Relaxed structures from a DFT study of these cases:
- tetrakis(tert-butoxo)hafnium adsorbed on a full inhibitor layer of acetylacetone (enol) (bound by Hacac → C5H7O2* + ½ H2; 2.5 per nm²) on bare Ru(0001)
- the reaction [C5H6O2]H* + Hf(OtBu)4 → [C5H6O2]Hf(OtBu)3* + tBuOH (Hf(OtBu)4 = tetrakis(tert-butoxo)hafnium) at a full inhibitor layer of acetylacetone (enol) (bound by Hacac → C5H7O2* + ½ H2; 2.5 per nm²) on bare Ru(0001)
- the reaction Hf(OtBu)4 → C16H35HfO4* + H* (by C-H scission; Hf(OtBu)4 = tetrakis(tert-butoxo)hafnium) at a full inhibitor layer of acetylacetone (enol) (bound by Hacac → C5H7O2* + ½ H2; 2.5 per nm²) on bare Ru(0001)
- the reaction Hf(OtBu)4 → Hf(OtBu)3* + OtBu* (Hf(OtBu)4 = tetrakis(tert-butoxo)hafnium) at a full inhibitor layer of acetylacetone (enol) (bound by Hacac → C5H7O2* + ½ H2; 2.5 per nm²) on bare Ru(0001)
- tetrakis(tert-butoxo)hafnium adsorbed on a full inhibitor layer of acetylacetone (enol) (bound by Hacac → C5H7O2* + ½ H2; 2.5 per nm²), less one molecule per cell, on bare Ru(0001)
- the reaction [C5H6O2]H* + Hf(OtBu)4 → [C5H6O2]Hf(OtBu)3* + tBuOH (Hf(OtBu)4 = tetrakis(tert-butoxo)hafnium) at a full inhibitor layer of acetylacetone (enol) (bound by Hacac → C5H7O2* + ½ H2; 2.5 per nm²), less one molecule per cell, on bare Ru(0001)
- the reaction Hf(OtBu)4 → C16H35HfO4* + H* (by C-H scission; Hf(OtBu)4 = tetrakis(tert-butoxo)hafnium) at a full inhibitor layer of acetylacetone (enol) (bound by Hacac → C5H7O2* + ½ H2; 2.5 per nm²), less one molecule per cell, on bare Ru(0001)
- the reaction Hf(OtBu)4 → Hf(OtBu)3* + OtBu* (Hf(OtBu)4 = tetrakis(tert-butoxo)hafnium) at a full inhibitor layer of acetylacetone (enol) (bound by Hacac → C5H7O2* + ½ H2; 2.5 per nm²), less one molecule per cell, on bare Ru(0001)

They can include metastable forms and reference structures, such as a clean host or a free molecule. Learned potentials proposed many of the starting structures, and made any amorphous part.

A slab (C31H57HfO10Ru100), relaxed in r2SCAN+rVV10 with the first 50 atoms held:
199
Lattice="13.485 0 0 -6.7425 11.6784 0 0 0 30" pbc="T T F"
Ru 0 1.557 6
Ru 2.697 1.557 6
Ru 5.394 1.557 6
Ru 8.091 1.557 6
Ru 10.788 1.557 6
Ru -1.349 3.893 6
Ru 1.348 3.893 6
Ru 4.045 3.893 6
Ru 6.742 3.893 6
Ru 9.439 3.893 6
Ru -2.697 6.229 6
Ru 0 6.229 6
Ru 2.697 6.229 6
Ru 5.394 6.229 6
Ru 8.091 6.229 6
Ru -4.046 8.564 6
Ru -1.349 8.564 6
Ru 1.348 8.564 6
Ru 4.045 8.564 6
Ru 6.742 8.564 6
Ru -5.394 10.9 6
Ru -2.697 10.9 6
Ru 0 10.9 6
Ru 2.697 10.9 6
Ru 5.394 10.9 6
Ru 1.348 0.779 8.126
Ru 4.045 0.779 8.126
Ru 6.742 0.779 8.126
Ru 9.439 0.779 8.126
Ru 12.136 0.779 8.126
Ru 0 3.114 8.126
Ru 2.697 3.114 8.126
Ru 5.394 3.114 8.126
Ru 8.091 3.114 8.126
Ru 10.788 3.114 8.126
Ru -1.349 5.45 8.126
Ru 1.348 5.45 8.126
Ru 4.045 5.45 8.126
Ru 6.742 5.45 8.126
Ru 9.439 5.45 8.126
Ru -2.697 7.786 8.126
Ru 0 7.786 8.126
Ru 2.697 7.786 8.126
Ru 5.394 7.786 8.126
Ru 8.091 7.786 8.126
Ru -4.046 10.121 8.126
Ru -1.349 10.121 8.126
Ru 1.348 10.121 8.126
Ru 4.045 10.121 8.126
Ru 6.742 10.121 8.126
Ru 2.693 1.553 10.21
Ru 10.789 1.555 10.246
Ru -1.343 3.896 10.243
Ru -2.707 6.226 10.246
Ru 2.711 6.223 10.249
Ru 5.399 6.218 10.239
Ru -1.346 8.573 10.247
Ru 1.347 8.582 10.241
Ru -2.696 10.903 10.25
Ru 2.703 10.903 10.228
Ru 0 1.546 10.251
Ru 8.092 1.548 10.267
Ru 5.393 1.556 10.265
Ru 1.365 3.901 10.252
Ru 4.04 3.898 10.261
Ru 6.749 3.893 10.257
Ru 9.438 3.896 10.253
Ru 0.014 6.223 10.26
Ru 8.09 6.235 10.256
Ru -4.054 8.548 10.252
Ru 4.043 8.563 10.265
Ru 6.75 8.564 10.269
Ru -5.406 10.904 10.252
Ru 0.011 10.914 10.257
Ru 5.379 10.903 10.252
Ru 1.332 0.783 12.316
Ru 4.011 0.781 12.307
Ru 6.666 0.78 12.327
Ru 12.178 0.771 12.287
Ru 2.695 3.045 12.292
Ru -0.024 3.117 12.268
Ru 5.42 3.116 12.271
Ru 8.085 3.106 12.325
Ru 10.844 3.108 12.269
Ru -1.324 5.429 12.266
Ru 6.749 5.419 12.283
Ru 9.487 5.416 12.349
Ru -2.648 7.777 12.289
Ru -0.009 7.789 12.258
Ru 2.689 7.826 12.281
Ru 5.39 7.775 12.309
Ru -4.036 10.104 12.281
Ru -1.371 10.135 12.26
Ru 4.078 10.135 12.286
Ru 6.688 10.148 12.292
Ru 9.519 0.82 12.438
Ru 1.312 5.482 12.368
Ru 8.063 7.828 12.444
Ru 1.296 10.13 12.403
Ru 4.094 5.375 12.482
O 2.634 1.447 13.865
C 1.194 11.311 14.33
C 9.471 1.672 14.427
C 4.854 5.895 14.445
C 2.381 6.386 14.449
O -2.723 7.688 14.404
O 2.697 7.68 14.373
C 8.197 8.917 14.437
O -4.138 9.733 14.421
C 9.243 0.255 14.504
O 8.379 2.592 14.547
C 9.863 5.483 14.516
C 0.999 6.033 14.497
C -3.798 6.896 14.46
O 5.111 7.295 14.48
H 4.164 7.688 14.545
H -3.367 9.068 14.507
C 0.919 9.915 14.549
O 6.838 0.493 14.57
H 11.085 3.126 14.621
H 6.908 5.161 14.57
C 3.492 5.466 14.572
C 8.387 7.516 14.573
H 7.573 2.03 14.65
H 0.342 6.885 14.693
H -0.123 9.638 14.745
H 6.778 10.543 14.703
H 4.347 2.915 14.835
H 1.587 3.506 14.809
H -2.616 5.193 14.813
H 3.295 11.311 14.905
H 3.296 4.51 15.027
H 9.079 4.896 14.986
H 0.697 5.14 15.028
H 7.592 6.954 15.036
H 1.668 9.249 14.95
H 11.487 1.489 15.117
C 10.685 2.23 15.114
C 5.961 5.152 15.136
H 6.199 8.929 15.184
C 7.063 9.582 15.156
C 2.645 1.706 15.298
H 5.713 4.106 15.286
H 4.734 1.349 15.505
H 0.57 2.24 15.47
C 4.047 2.191 15.594
C 1.548 2.721 15.564
H 1.395 0.057 15.854
H -3.613 11.376 15.94
C 2.372 0.458 16.105
H 10.432 2.515 16.143
H 6.159 5.617 16.111
H 3.713 9.563 16.113
H 7.386 9.792 16.184
H -1.239 7.813 16.375
H 4.138 2.617 16.592
H 1.637 3.157 16.563
Hf 0.204 11.448 16.586
H -3.475 8.855 16.731
H 2.776 8.336 16.972
H 10.792 0.165 17.145
H 8.059 3.709 17.139
C 3.493 9.148 17.1
O -1.322 10.38 17.066
H 2.375 0.728 17.165
C -0.957 8.036 17.406
O 6.753 1.471 17.462
H 0.123 8.202 17.455
H 4.42 8.735 17.505
O 1.701 10.694 17.507
H 5.611 3.863 17.79
C -3.209 9.077 17.764
C -1.703 9.275 17.892
H 9.114 2.575 17.994
H -1.201 7.168 18.024
C 2.933 10.219 18.03
C 8.24 3.222 18.1
H -3.739 9.978 18.075
C 3.902 11.394 18.129
H -3.535 8.243 18.39
C 7.027 2.393 18.507
H 4.872 11.062 18.504
C 5.806 3.287 18.696
H 10.256 0.48 18.804
H 8.464 3.986 18.848
H 4.927 2.681 18.922
H 1.973 8.783 19.328
C -1.334 9.615 19.333
C 2.662 9.626 19.409
H -0.261 9.796 19.415
H 5.968 3.986 19.52
H 8.151 0.933 19.629
H -1.866 10.514 19.651
C 7.309 1.61 19.785
H 3.589 9.271 19.863
H -1.601 8.798 20.007
H 6.437 1.014 20.062
H 2.218 10.376 20.066
H 7.549 2.282 20.611

A slab (C31H57HfO10Ru100), relaxed in r2SCAN+rVV10 with the first 50 atoms held:
199
Lattice="13.485 0 0 -6.7425 11.6784 0 0 0 30" pbc="T T F"
Ru 0 1.557 6
Ru 2.697 1.557 6
Ru 5.394 1.557 6
Ru 8.091 1.557 6
Ru 10.788 1.557 6
Ru -1.349 3.893 6
Ru 1.348 3.893 6
Ru 4.045 3.893 6
Ru 6.742 3.893 6
Ru 9.439 3.893 6
Ru -2.697 6.229 6
Ru 0 6.229 6
Ru 2.697 6.229 6
Ru 5.394 6.229 6
Ru 8.091 6.229 6
Ru -4.046 8.564 6
Ru -1.349 8.564 6
Ru 1.348 8.564 6
Ru 4.045 8.564 6
Ru 6.742 8.564 6
Ru -5.394 10.9 6
Ru -2.697 10.9 6
Ru 0 10.9 6
Ru 2.697 10.9 6
Ru 5.394 10.9 6
Ru 1.348 0.779 8.126
Ru 4.045 0.779 8.126
Ru 6.742 0.779 8.126
Ru 9.439 0.779 8.126
Ru 12.136 0.779 8.126
Ru 0 3.114 8.126
Ru 2.697 3.114 8.126
Ru 5.394 3.114 8.126
Ru 8.091 3.114 8.126
Ru 10.788 3.114 8.126
Ru -1.349 5.45 8.126
Ru 1.348 5.45 8.126
Ru 4.045 5.45 8.126
Ru 6.742 5.45 8.126
Ru 9.439 5.45 8.126
Ru -2.697 7.786 8.126
Ru 0 7.786 8.126
Ru 2.697 7.786 8.126
Ru 5.394 7.786 8.126
Ru 8.091 7.786 8.126
Ru -4.046 10.121 8.126
Ru -1.349 10.121 8.126
Ru 1.348 10.121 8.126
Ru 4.045 10.121 8.126
Ru 6.742 10.121 8.126
Ru 2.687 1.549 10.243
Ru 0.014 1.55 10.248
Ru 5.396 1.565 10.241
Ru -1.346 3.897 10.247
Ru 1.359 3.892 10.238
Ru 4.046 3.904 10.243
Ru 9.436 3.896 10.25
Ru -2.712 6.232 10.245
Ru 2.705 6.222 10.247
Ru 5.395 6.224 10.241
Ru 8.087 6.239 10.249
Ru 1.346 8.577 10.244
Ru -5.398 10.905 10.25
Ru 0.012 10.916 10.241
Ru 2.712 10.905 10.223
Ru 8.101 1.551 10.261
Ru 10.783 1.55 10.252
Ru 6.747 3.895 10.252
Ru 0.009 6.216 10.255
Ru -4.055 8.558 10.26
Ru -1.35 8.572 10.251
Ru 4.048 8.559 10.268
Ru 6.748 8.563 10.277
Ru -2.706 10.904 10.259
Ru 5.385 10.904 10.253
Ru 4.032 0.794 12.272
Ru 6.687 0.793 12.296
Ru 12.154 0.778 12.282
Ru -0.047 3.088 12.296
Ru 2.733 3.09 12.287
Ru 5.393 3.122 12.254
Ru 8.089 3.113 12.324
Ru 10.836 3.103 12.266
Ru -1.345 5.433 12.268
Ru 6.752 5.423 12.276
Ru 9.482 5.418 12.34
Ru -2.657 7.786 12.29
Ru -0.008 7.773 12.256
Ru 2.691 7.839 12.289
Ru 5.389 7.771 12.326
Ru -4.036 10.13 12.31
Ru -1.351 10.141 12.267
Ru 1.295 10.11 12.312
Ru 4.073 10.138 12.286
Ru 6.684 10.138 12.293
Ru 1.338 0.816 12.374
Ru 1.309 5.513 12.407
Ru 9.495 0.804 12.477
Ru 4.095 5.387 12.466
Ru 8.063 7.835 12.454
H 1.323 3.881 13.24
O 6.739 0.699 14.41
H 3.575 2.583 14.379
O -2.731 7.693 14.393
O 2.703 7.759 14.403
C 0.693 10.097 14.428
C 0.991 11.494 14.446
C 1.203 0.913 14.53
C 9.396 1.711 14.473
O 8.314 2.637 14.512
C 3.392 5.486 14.547
C 9.903 5.47 14.488
C 4.775 5.836 14.463
C 0.95 6.153 14.486
C 2.336 6.477 14.453
C -3.788 6.88 14.451
O 5.104 7.22 14.507
C 8.17 8.871 14.464
O -4.176 9.715 14.481
C 9.088 0.318 14.572
H 7.498 2.034 14.589
H 11.085 3.089 14.64
H 6.782 5.001 14.641
C 8.385 7.47 14.58
H 4.183 7.669 14.579
H -3.397 9.059 14.556
H 6.495 10.298 14.6
H 0.301 7.01 14.683
H -0.351 9.87 14.67
H -5.322 11.539 14.675
H 3.924 0.898 14.829
H 0.151 1.066 14.807
H -2.565 5.195 14.768
H 1.409 9.413 14.876
H 3.108 4.525 14.96
H 9.136 4.862 14.961
H 0.638 5.254 15.003
H 7.599 6.873 15.02
H 3.088 11.325 14.992
C 3.487 1.842 15.189
C 10.605 2.256 15.174
H 5.484 3.957 15.2
C 5.808 4.998 15.157
C 7 9.498 15.166
H 11.359 1.474 15.283
H 6.26 8.737 15.391
C 2.037 1.642 15.588
O 1.451 2.911 15.911
H 4.097 2.192 16.029
H 7.358 9.956 16.094
H 10.322 2.628 16.166
H 5.971 5.368 16.179
H -1.384 7.302 16.25
H -4.169 11.515 16.685
C 2.032 0.769 16.859
H 1.009 0.52 17.147
H -2.949 5.486 17.084
H 0.074 7.699 17.181
O -0.353 5.104 17.336
H 3.54 5.195 17.306
C -0.977 7.409 17.256
Hf 0.591 3.439 17.6
H 2.523 1.292 17.69
H -1.523 8.209 17.762
H 10.603 0.778 17.855
C -1.105 6.101 18.026
C -2.558 5.644 18.09
H 4.414 3.014 18.152
O -0.652 2.143 18.302
C 3.462 5.56 18.333
H 5.957 11.173 18.329
H 2.645 6.283 18.378
H -2.631 4.704 18.642
H 4.392 6.072 18.588
H -3.18 6.39 18.591
C 10.678 1.262 18.83
H 10.237 2.258 18.756
O 1.977 3.771 18.894
C 4.311 3.36 19.182
C 12.139 1.362 19.26
C 3.193 4.393 19.281
C 6.029 11.653 19.307
C -0.538 6.258 19.435
H 0.503 6.582 19.388
H 5.265 3.786 19.498
H 0.34 0.046 19.583
H 10.102 0.681 19.552
H 4.088 2.5 19.815
H -0.578 5.31 19.977
H -1.106 7 20
H 5.52 11.02 20.037
C 12.256 2.052 20.616
H -1.69 3.041 20.574
C 3.038 4.88 20.717
H 2.215 5.592 20.787
H -0.178 2.17 20.887
H 3.952 5.368 21.063
H 11.757 1.473 21.397
H 2.822 4.038 21.377

A slab (C31H57HfO10Ru100), relaxed in r2SCAN+rVV10 with the first 50 atoms held:
199
Lattice="13.485 0 0 -6.7425 11.6784 0 0 0 30" pbc="T T F"
Ru 0 1.557 6
Ru 2.697 1.557 6
Ru 5.394 1.557 6
Ru 8.091 1.557 6
Ru 10.788 1.557 6
Ru -1.349 3.893 6
Ru 1.348 3.893 6
Ru 4.045 3.893 6
Ru 6.742 3.893 6
Ru 9.439 3.893 6
Ru -2.697 6.229 6
Ru 0 6.229 6
Ru 2.697 6.229 6
Ru 5.394 6.229 6
Ru 8.091 6.229 6
Ru -4.046 8.564 6
Ru -1.349 8.564 6
Ru 1.348 8.564 6
Ru 4.045 8.564 6
Ru 6.742 8.564 6
Ru -5.394 10.9 6
Ru -2.697 10.9 6
Ru 0 10.9 6
Ru 2.697 10.9 6
Ru 5.394 10.9 6
Ru 1.348 0.779 8.126
Ru 4.045 0.779 8.126
Ru 6.742 0.779 8.126
Ru 9.439 0.779 8.126
Ru 12.136 0.779 8.126
Ru 0 3.114 8.126
Ru 2.697 3.114 8.126
Ru 5.394 3.114 8.126
Ru 8.091 3.114 8.126
Ru 10.788 3.114 8.126
Ru -1.349 5.45 8.126
Ru 1.348 5.45 8.126
Ru 4.045 5.45 8.126
Ru 6.742 5.45 8.126
Ru 9.439 5.45 8.126
Ru -2.697 7.786 8.126
Ru 0 7.786 8.126
Ru 2.697 7.786 8.126
Ru 5.394 7.786 8.126
Ru 8.091 7.786 8.126
Ru -4.046 10.121 8.126
Ru -1.349 10.121 8.126
Ru 1.348 10.121 8.126
Ru 4.045 10.121 8.126
Ru 6.742 10.121 8.126
Ru -0.003 1.549 10.237
Ru 2.696 1.568 10.249
Ru 10.782 1.551 10.245
Ru 1.375 3.898 10.248
Ru 4.04 3.893 10.231
Ru -2.713 6.232 10.248
Ru 2.706 6.221 10.243
Ru 5.399 6.227 10.236
Ru -1.354 8.567 10.247
Ru 1.348 8.575 10.24
Ru 0.011 10.911 10.236
Ru 2.712 10.903 10.223
Ru 8.102 1.549 10.262
Ru 5.394 1.567 10.253
Ru -1.349 3.893 10.255
Ru 6.749 3.888 10.258
Ru 9.432 3.896 10.257
Ru 0.006 6.221 10.251
Ru 8.089 6.241 10.259
Ru -4.053 8.558 10.258
Ru 4.044 8.56 10.266
Ru 6.744 8.568 10.274
Ru -5.4 10.892 10.252
Ru -2.708 10.898 10.261
Ru 5.383 10.904 10.253
Ru -0.014 7.777 12.25
Ru 12.134 0.749 12.281
Ru 1.331 0.798 12.295
Ru 4.056 0.779 12.293
Ru 6.704 0.781 12.283
Ru -0.016 3.118 12.284
Ru 5.382 3.112 12.263
Ru 8.087 3.102 12.33
Ru 10.812 3.105 12.285
Ru -1.34 5.446 12.287
Ru 6.744 5.423 12.279
Ru 9.463 5.428 12.348
Ru -2.66 7.778 12.301
Ru 2.674 7.82 12.29
Ru 5.378 7.774 12.31
Ru -4.043 10.121 12.306
Ru -1.347 10.124 12.259
Ru 1.299 10.102 12.313
Ru 4.072 10.135 12.285
Ru 6.687 10.145 12.295
Ru 2.661 3.029 12.363
Ru 4.079 5.383 12.404
Ru 1.313 5.484 12.355
Ru 8.056 7.834 12.44
Ru 9.505 0.808 12.481
H -1.284 3.886 13.365
H 1.225 1.117 14.115
C 1.815 2.121 14.194
H 3.81 0.26 14.404
O 6.754 0.626 14.382
C 4.831 5.859 14.411
C 2.361 6.331 14.435
O 2.626 7.641 14.393
O -2.792 7.707 14.418
C 0.713 10.029 14.432
C 1.008 11.423 14.427
C 9.394 1.659 14.505
O 8.309 2.585 14.54
H 6.875 5.057 14.512
C 3.484 5.425 14.493
C 9.756 5.514 14.525
C 1.026 5.862 14.529
C -3.878 6.931 14.47
O 5.084 7.255 14.483
C 8.155 8.974 14.454
O -4.164 9.768 14.481
C 9.097 0.26 14.557
H 4.637 1.868 14.552
H 7.498 1.98 14.593
H 0.999 2.771 14.561
H 4.141 7.647 14.559
C 8.315 7.566 14.577
H -3.408 9.072 14.559
H -0.331 9.797 14.669
H 6.791 10.644 14.726
H -2.735 5.205 14.834
H 0.276 6.607 14.794
H 3.292 4.436 14.882
H 1.43 9.347 14.879
H 10.905 3.137 14.978
H 0.876 4.887 14.984
H 8.954 4.947 14.988
H 7.502 7.01 15.022
H 3.103 11.271 14.975
C 3.994 1.141 15.058
H 5.6 3.998 15.108
C 5.911 5.044 15.053
H 6.125 9.042 15.124
H 11.39 1.463 15.25
C 7.018 9.657 15.153
C 10.554 2.162 15.315
C 2.684 1.793 15.444
H 4.539 0.75 15.92
H -4.924 11.562 15.964
O 2.965 2.999 16.132
H 6.098 5.413 16.069
H 7.304 9.815 16.201
C 1.915 0.877 16.396
H 10.24 2.26 16.363
H 0.923 1.282 16.606
H 6.402 1.905 16.789
H 2.845 7.764 16.847
H 5.353 7.53 16.957
H 2.464 0.779 17.34
H 6.949 3.404 17.569
C 6.846 2.323 17.696
H 7.844 1.895 17.813
O 3.862 5.496 17.761
H -0.58 2.73 17.909
Hf 3.292 3.657 17.935
C 2.794 7.626 17.928
C 5.29 7.39 18.037
H 5.365 0.075 18.162
H 1.842 7.148 18.169
H -0.283 5.176 18.376
H 6.114 6.747 18.356
C 3.953 6.76 18.411
H 2.819 8.609 18.405
H 5.406 8.364 18.52
O 4.687 2.578 18.696
C 5.969 2.012 18.906
C -0.444 2.503 18.969
O 1.699 3.554 18.992
C 5.797 0.505 19.068
H 0.024 1.521 19.057
H 6.758 0.021 19.253
H 12.058 2.466 19.443
C -0.182 4.95 19.439
C 0.434 3.566 19.625
H 5.13 0.291 19.906
H -1.17 5.002 19.901
H 0.453 5.711 19.897
C 3.87 6.535 19.919
H 6.651 3.712 20.046
C 6.554 2.631 20.171
H 4.69 5.891 20.249
H 2.924 6.051 20.175
H 7.542 2.218 20.387
H 3.932 7.478 20.464
H 5.9 2.437 21.022
C 0.644 3.258 21.103
H 1.114 2.279 21.219
H -0.305 3.255 21.642
H 1.297 4.008 21.552

A slab (C15H21O6Ru100), relaxed in r2SCAN+rVV10 with the first 50 atoms held:
142
Lattice="13.485 0 0 -6.7425 11.6784 0 0 0 25" pbc="T T F"
Ru 0 1.557 6
Ru 2.697 1.557 6
Ru 5.394 1.557 6
Ru 8.091 1.557 6
Ru 10.788 1.557 6
Ru -1.349 3.893 6
Ru 1.348 3.893 6
Ru 4.045 3.893 6
Ru 6.742 3.893 6
Ru 9.439 3.893 6
Ru -2.697 6.229 6
Ru 0 6.229 6
Ru 2.697 6.229 6
Ru 5.394 6.229 6
Ru 8.091 6.229 6
Ru -4.046 8.564 6
Ru -1.349 8.564 6
Ru 1.348 8.564 6
Ru 4.045 8.564 6
Ru 6.742 8.564 6
Ru -5.394 10.9 6
Ru -2.697 10.9 6
Ru 0 10.9 6
Ru 2.697 10.9 6
Ru 5.394 10.9 6
Ru 1.348 0.779 8.126
Ru 4.045 0.779 8.126
Ru 6.742 0.779 8.126
Ru 9.439 0.779 8.126
Ru 12.136 0.779 8.126
Ru 0 3.114 8.126
Ru 2.697 3.114 8.126
Ru 5.394 3.114 8.126
Ru 8.091 3.114 8.126
Ru 10.788 3.114 8.126
Ru -1.349 5.45 8.126
Ru 1.348 5.45 8.126
Ru 4.045 5.45 8.126
Ru 6.742 5.45 8.126
Ru 9.439 5.45 8.126
Ru -2.697 7.786 8.126
Ru 0 7.786 8.126
Ru 2.697 7.786 8.126
Ru 5.394 7.786 8.126
Ru 8.091 7.786 8.126
Ru -4.046 10.121 8.126
Ru -1.349 10.121 8.126
Ru 1.348 10.121 8.126
Ru 4.045 10.121 8.126
Ru 6.742 10.121 8.126
Ru 5.391 1.561 10.25
Ru -1.346 3.892 10.248
Ru 1.354 3.897 10.241
Ru 4.044 3.897 10.243
Ru 2.706 6.221 10.245
Ru 5.397 6.226 10.239
Ru -1.354 8.568 10.247
Ru 1.351 8.573 10.247
Ru -2.706 10.905 10.249
Ru 0.012 10.913 10.241
Ru 2.714 10.904 10.226
Ru 0.003 1.555 10.254
Ru 2.693 1.555 10.251
Ru 8.099 1.551 10.261
Ru 10.785 1.554 10.252
Ru 6.749 3.895 10.251
Ru 9.44 3.898 10.257
Ru -2.71 6.229 10.251
Ru 0.008 6.218 10.258
Ru 8.09 6.242 10.263
Ru -4.054 8.56 10.258
Ru 4.044 8.558 10.274
Ru 6.744 8.568 10.278
Ru -5.399 10.9 10.251
Ru 5.383 10.903 10.258
Ru 1.336 0.804 12.292
Ru 4.015 0.812 12.282
Ru 6.69 0.783 12.294
Ru 12.167 0.773 12.292
Ru 0.015 3.083 12.288
Ru 2.704 3.068 12.283
Ru 5.373 3.093 12.267
Ru 8.09 3.11 12.321
Ru 10.84 3.106 12.278
Ru -1.333 5.431 12.271
Ru 6.747 5.425 12.281
Ru -2.656 7.781 12.295
Ru -0.011 7.789 12.252
Ru 2.673 7.805 12.303
Ru 5.378 7.775 12.329
Ru -1.353 10.141 12.261
Ru 1.306 10.103 12.313
Ru 4.071 10.13 12.291
Ru -4.035 10.155 12.315
Ru 6.696 10.156 12.303
Ru 4.086 5.376 12.431
Ru 9.477 5.425 12.35
Ru 1.3 5.456 12.363
Ru 8.065 7.831 12.429
Ru 9.495 0.802 12.461
O 6.764 0.656 14.399
C 4.805 5.811 14.431
C 2.315 6.239 14.444
O 2.567 7.551 14.4
O -2.749 7.716 14.407
C 0.765 10.067 14.438
C 1.03 11.469 14.439
C 9.395 1.718 14.462
O 8.299 2.625 14.507
H 6.868 5.084 14.526
C 3.458 5.345 14.519
C 9.798 5.53 14.513
C 0.983 5.755 14.54
C -3.839 6.95 14.461
O 5.046 7.211 14.525
C 8.215 9.006 14.482
O -4.113 9.793 14.482
C 9.117 0.321 14.561
H 7.494 2.006 14.581
H 11.033 3.151 14.623
H 4.107 7.595 14.597
C 8.357 7.598 14.579
H -3.355 9.11 14.556
H 6.83 10.67 14.646
H -0.269 9.814 14.691
H -2.691 5.23 14.832
H 0.231 6.494 14.815
H 3.284 4.347 14.908
H 1.5 9.405 14.885
H 0.839 4.774 14.979
H 9.002 4.96 14.982
H 7.538 7.045 15.018
H 3.133 11.346 14.98
C 10.601 2.286 15.148
H 5.638 3.955 15.085
C 5.905 5.013 15.063
C 7.08 9.721 15.146
H 11.385 1.532 15.221
H 6.197 9.091 15.197
H 6.084 5.365 16.087
H 10.32 2.632 16.151
H 7.402 9.988 16.16

A slab (C15H21O6Ru100), relaxed in r2SCAN+rVV10 with the first 50 atoms held:
142
Lattice="13.485 0 0 -6.7425 11.6784 0 0 0 25" pbc="T T F"
Ru 0 1.557 6
Ru 2.697 1.557 6
Ru 5.394 1.557 6
Ru 8.091 1.557 6
Ru 10.788 1.557 6
Ru -1.349 3.893 6
Ru 1.348 3.893 6
Ru 4.045 3.893 6
Ru 6.742 3.893 6
Ru 9.439 3.893 6
Ru -2.697 6.229 6
Ru 0 6.229 6
Ru 2.697 6.229 6
Ru 5.394 6.229 6
Ru 8.091 6.229 6
Ru -4.046 8.564 6
Ru -1.349 8.564 6
Ru 1.348 8.564 6
Ru 4.045 8.564 6
Ru 6.742 8.564 6
Ru -5.394 10.9 6
Ru -2.697 10.9 6
Ru 0 10.9 6
Ru 2.697 10.9 6
Ru 5.394 10.9 6
Ru 1.348 0.779 8.126
Ru 4.045 0.779 8.126
Ru 6.742 0.779 8.126
Ru 9.439 0.779 8.126
Ru 12.136 0.779 8.126
Ru 0 3.114 8.126
Ru 2.697 3.114 8.126
Ru 5.394 3.114 8.126
Ru 8.091 3.114 8.126
Ru 10.788 3.114 8.126
Ru -1.349 5.45 8.126
Ru 1.348 5.45 8.126
Ru 4.045 5.45 8.126
Ru 6.742 5.45 8.126
Ru 9.439 5.45 8.126
Ru -2.697 7.786 8.126
Ru 0 7.786 8.126
Ru 2.697 7.786 8.126
Ru 5.394 7.786 8.126
Ru 8.091 7.786 8.126
Ru -4.046 10.121 8.126
Ru -1.349 10.121 8.126
Ru 1.348 10.121 8.126
Ru 4.045 10.121 8.126
Ru 6.742 10.121 8.126
Ru 2.695 1.556 10.249
Ru 5.392 1.562 10.248
Ru -1.344 3.892 10.249
Ru 1.353 3.895 10.241
Ru 4.044 3.897 10.245
Ru -2.712 6.233 10.249
Ru 2.707 6.221 10.246
Ru 5.399 6.226 10.241
Ru -1.354 8.568 10.245
Ru 1.353 8.573 10.249
Ru -5.4 10.899 10.25
Ru -2.701 10.909 10.246
Ru 0.012 10.913 10.244
Ru 2.713 10.904 10.225
Ru 0.001 1.555 10.251
Ru 8.099 1.552 10.262
Ru 10.786 1.552 10.252
Ru 6.749 3.896 10.252
Ru 9.439 3.898 10.255
Ru 0.008 6.219 10.258
Ru 8.088 6.245 10.264
Ru -4.055 8.555 10.257
Ru 4.044 8.558 10.275
Ru 6.745 8.566 10.274
Ru 5.384 10.905 10.258
Ru 1.335 0.802 12.295
Ru 4.01 0.816 12.283
Ru 6.689 0.782 12.296
Ru 12.173 0.766 12.295
Ru 0.017 3.08 12.287
Ru 2.703 3.064 12.285
Ru 5.376 3.096 12.267
Ru 8.091 3.111 12.322
Ru 10.837 3.103 12.278
Ru -1.337 5.433 12.269
Ru 6.749 5.428 12.284
Ru 9.474 5.422 12.343
Ru -2.66 7.788 12.293
Ru -0.009 7.79 12.251
Ru 2.675 7.805 12.304
Ru 5.383 7.776 12.331
Ru -4.026 10.148 12.291
Ru -1.356 10.141 12.262
Ru 1.305 10.102 12.315
Ru 4.075 10.131 12.291
Ru 6.695 10.153 12.296
Ru 4.084 5.376 12.429
Ru 1.3 5.455 12.359
Ru 9.494 0.801 12.461
Ru 8.071 7.863 12.473
O -2.643 7.674 14.342
O 6.76 0.654 14.399
C 4.808 5.81 14.43
C 2.317 6.233 14.448
C -3.741 6.968 14.447
O 2.567 7.546 14.402
C 0.753 10.061 14.44
C 1.024 11.463 14.44
C 9.393 1.709 14.459
O 8.301 2.62 14.507
H 6.879 5.106 14.524
C 3.461 5.341 14.52
C 9.833 5.531 14.492
C 0.985 5.748 14.539
O 5.04 7.209 14.523
C 8.183 9.001 14.49
O -4.189 9.889 14.484
C 9.113 0.312 14.558
H 7.494 2.004 14.581
H 11.032 3.14 14.616
H 4.097 7.59 14.592
C 8.452 7.61 14.596
H -4.529 10.789 14.636
H -0.282 9.809 14.69
H -2.659 5.199 14.793
H 0.231 6.484 14.812
H 3.29 4.341 14.905
H 1.488 9.398 14.886
H 6.684 10.533 14.853
H 0.841 4.765 14.974
H 9.033 4.993 14.994
H 3.128 11.336 14.978
C 10.603 2.273 15.14
H 5.661 3.962 15.087
C 5.915 5.023 15.061
H 7.667 7.022 15.056
H 11.388 1.518 15.2
H 6.207 8.887 15.319
C 7.039 9.583 15.273
H 10.331 2.613 16.147
H 6.093 5.381 16.083
H 7.396 9.777 16.294
